Relaxed structures: Ta8Nb3

Films of Ta8Nb3 with (110) faces were cut to different thicknesses. Each has the bulk's composition, and bare surfaces. Indices refer to the conventional cell of the ordered crystal (C2/m). On the cubic axes of the simpler crystal in which Nb and Ta aren't told apart, (110) is of the type {741}. The in-plane lattice was held at the bulk's, and all atoms relaxed.

The (110) surface of Ta8Nb3 (C2/m), 4.4 Å film, relaxed in r2SCAN:
11
Lattice="5.4896 -0.0064 0 -0.0101 8.0911 0 0 0 17.0406" pbc="T T F"
Ta 1.567 0.073 6.911
Nb 4.425 6.9 7.148
Ta 2.009 5.53 7.41
Ta 5.037 4.092 7.719
Ta 2.514 2.751 7.928
Nb -0.002 1.344 8.52
Ta 2.963 8.023 9.112
Ta 0.439 6.681 9.321
Ta 3.467 5.244 9.63
Nb 1.051 3.874 9.893
Ta 3.92 2.61 10.13

The (110) surface of Ta8Nb3 (C2/m), 4.4 Å film, relaxed in PBEsol:
11
Lattice="5.4441 -0.0016 0 -0.0029 8.0339 0 0 0 17.0406" pbc="T T F"
Ta 1.57 0.078 6.914
Nb 4.415 6.856 7.161
Ta 1.997 5.491 7.413
Ta 4.99 4.065 7.717
Ta 2.486 2.728 7.925
Nb 0 1.335 8.52
Ta 2.954 7.974 9.116
Ta 0.45 6.637 9.324
Ta 3.443 5.211 9.627
Nb 1.026 3.846 9.88
Ta 3.873 2.59 10.126

The (110) surface of Ta8Nb3 (C2/m), 8.9 Å film, relaxed in r2SCAN:
22
Lattice="5.4896 -0.0064 0 -0.0101 8.0911 0 0 0 21.4727" pbc="T T F"
Ta 1.516 8.056 6.808
Nb 4.455 6.724 7.039
Ta 1.974 5.462 7.362
Ta 5 4.125 7.732
Ta 2.485 2.742 8.13
Nb 0.005 1.404 8.432
Ta 3.01 0.006 8.975
Ta 0.48 6.761 9.325
Ta 3.481 5.349 9.695
Nb 0.995 4.046 10.096
Ta 4.018 2.665 10.514
Ta 1.467 1.362 10.959
Nb 4.48 8.072 11.376
Ta 1.994 6.769 11.778
Ta 4.995 5.357 12.148
Ta 2.475 4.021 12.498
Nb 5.479 2.622 13.041
Ta 3 1.285 13.343
Ta 0.475 7.993 13.741
Ta 3.501 6.655 14.11
Nb 1.019 5.393 14.434
Ta 3.959 4.062 14.665

The (110) surface of Ta8Nb3 (C2/m), 8.9 Å film, relaxed in PBEsol:
22
Lattice="5.4441 -0.0016 0 -0.0029 8.0339 0 0 0 21.4727" pbc="T T F"
Ta 1.513 8.002 6.823
Nb 4.441 6.687 7.064
Ta 1.97 5.421 7.383
Ta 4.967 4.095 7.754
Ta 2.471 2.715 8.14
Nb 0.009 1.39 8.454
Ta 2.987 0.007 8.987
Ta 0.487 6.71 9.339
Ta 3.46 5.316 9.702
Nb 0.99 4.015 10.098
Ta 3.985 2.651 10.518
Ta 1.458 1.352 10.954
Nb 4.45 8.021 11.375
Ta 1.98 6.72 11.771
Ta 4.953 5.327 12.134
Ta 2.456 3.995 12.486
Nb 5.434 2.613 13.019
Ta 2.972 1.287 13.333
Ta 0.473 7.942 13.719
Ta 3.47 6.616 14.089
Nb 0.999 5.35 14.409
Ta 3.927 4.035 14.649

The (110) surface of Ta8Nb3 (C2/m), 13.3 Å film, relaxed in r2SCAN:
33
Lattice="5.4896 -0.0064 0 -0.0101 8.0911 0 0 0 25.9049" pbc="T T F"
Ta 1.567 8.047 6.789
Nb 4.48 6.719 7.004
Ta 1.992 5.456 7.323
Ta 5 4.134 7.725
Ta 2.493 2.737 8.1
Nb 0.02 1.413 8.396
Ta 3.038 0.014 8.961
Ta 0.497 6.767 9.294
Ta 3.474 5.369 9.698
Nb 1 4.063 10.103
Ta 4.022 2.699 10.503
Ta 1.483 1.396 10.914
Nb 4.498 8.079 11.354
Ta 2.01 6.771 11.751
Ta 4.984 5.383 12.111
Ta 2.481 4.039 12.553
Nb -0.003 2.689 12.952
Ta 3.003 1.331 13.352
Ta 0.489 8.079 13.794
Ta 3.463 6.69 14.153
Nb 0.975 5.383 14.551
Ta 4 3.975 14.991
Ta 1.461 2.672 15.402
Nb 4.483 1.308 15.802
Ta 2.01 0.002 16.207
Ta 4.977 6.695 16.611
Ta 2.445 5.356 16.944
Nb 5.463 3.958 17.509
Ta 2.99 2.634 17.805
Ta 0.483 1.237 18.18
Ta 3.482 8.006 18.582
Nb 0.994 6.742 18.901
Ta 3.906 5.414 19.116

The (110) surface of Ta8Nb3 (C2/m), 13.3 Å film, relaxed in PBEsol:
33
Lattice="5.4441 -0.0016 0 -0.0029 8.0339 0 0 0 25.9049" pbc="T T F"
Ta 1.551 7.993 6.827
Nb 4.457 6.677 7.054
Ta 1.981 5.41 7.363
Ta 4.963 4.099 7.763
Ta 2.472 2.708 8.128
Nb 0.013 1.396 8.437
Ta 3.008 0.009 8.99
Ta 0.499 6.711 9.329
Ta 3.449 5.329 9.723
Nb 0.995 4.025 10.125
Ta 3.987 2.68 10.52
Ta 1.469 1.379 10.927
Nb 4.467 8.023 11.368
Ta 1.993 6.715 11.763
Ta 4.948 5.341 12.122
Ta 2.461 4.008 12.555
Nb -0.001 2.67 12.952
Ta 2.982 1.33 13.35
Ta 0.492 8.03 13.783
Ta 3.447 6.657 14.142
Nb 0.973 5.348 14.537
Ta 3.973 3.959 14.978
Ta 1.456 2.657 15.385
Nb 4.448 1.313 15.78
Ta 1.993 0.008 16.182
Ta 4.941 6.66 16.576
Ta 2.434 5.328 16.915
Nb 5.429 3.941 17.468
Ta 2.971 2.629 17.777
Ta 0.479 1.239 18.142
Ta 3.458 7.961 18.542
Nb 0.982 6.694 18.851
Ta 3.888 5.379 19.078
